Relaxed point defects in Nb5C2 (C2/c)

Each is one defect in a periodic cell, named by the atoms that it adds and removes. Nearby atoms may have rearranged, and its site needn't be the most stable one. Unless it was free, the lattice is the bulk crystal's, which may come from another functional.

One interstitial He atom (C20HeNb50), relaxed in r2SCAN with the lattice free:
71
Lattice="-8.6708 2.7557 5.4567 6.9365 8.2223 -0.0135 -5.2537 8.2508 -5.4582" pbc="T T T"
Nb 0.126 14.253 -5.028
Nb -2.715 13.223 -4.635
C -0.759 12.362 -4.31
Nb -5.685 8.799 -4.102
C -3.658 9.605 -3.898
Nb -1.689 10.474 -3.573
Nb -1.694 15.962 -3.583
Nb -4.547 6.022 -3.188
Nb -4.521 11.431 -3.078
Nb -0.723 7.725 -2.31
Nb -7.669 10.473 -2.286
Nb -0.721 13.207 -2.293
Nb -3.572 8.745 -1.895
Nb 3.355 11.488 -1.917
Nb -3.575 14.242 -1.896
C -1.6 4.137 -1.599
C -1.603 9.607 -1.582
C -8.557 12.366 -1.585
C -1.609 15.095 -1.585
Nb 0.448 4.927 -1.497
Nb -6.526 7.681 -1.389
Nb 0.416 10.417 -1.383
Nb -6.527 13.161 -1.378
C -4.505 6.855 -1.167
C 2.426 9.587 -1.171
C -4.528 17.841 -1.172
C -4.503 12.367 -1.127
Nb 4.399 8.731 -0.865
Nb -2.531 6.015 -0.848
Nb -9.487 8.77 -0.845
Nb -2.522 11.5 -0.829
Nb -5.395 4.972 -0.455
Nb 1.539 7.701 -0.462
Nb -5.402 10.452 -0.457
Nb -5.43 15.942 -0.482
Nb -1.639 3.199 0.387
Nb -1.565 8.789 0.443
Nb -8.527 11.53 0.437
Nb -1.562 14.27 0.448
He -0.105 4.311 0.839
Nb -4.447 7.729 0.821
Nb -11.397 10.481 0.828
Nb 2.508 10.459 0.819
Nb -4.441 13.218 0.839
C -2.49 6.903 1.133
C -9.418 9.64 1.135
C -2.458 1.364 1.152
C -2.462 12.379 1.153
Nb -0.473 6.187 1.42
Nb -7.403 8.814 1.36
Nb -0.444 11.563 1.36
Nb -7.408 14.305 1.354
C -5.39 15.117 1.547
C -5.348 4.129 1.565
C 1.601 6.866 1.568
C -5.375 9.625 1.561
Nb -3.372 4.978 1.88
Nb -10.358 7.743 1.861
Nb -3.398 10.478 1.88
Nb -6.227 6.016 2.284
Nb 0.7 8.767 2.272
Nb -6.27 11.513 2.269
Nb -2.446 7.723 3.16
Nb -2.438 13.203 3.165
Nb -5.281 3.266 3.564
Nb -5.297 8.757 3.552
C -3.326 9.608 3.87
Nb -1.298 10.399 4.072
C -6.22 6.861 4.301
Nb -4.242 6.007 4.61
Nb -7.101 4.957 4.996
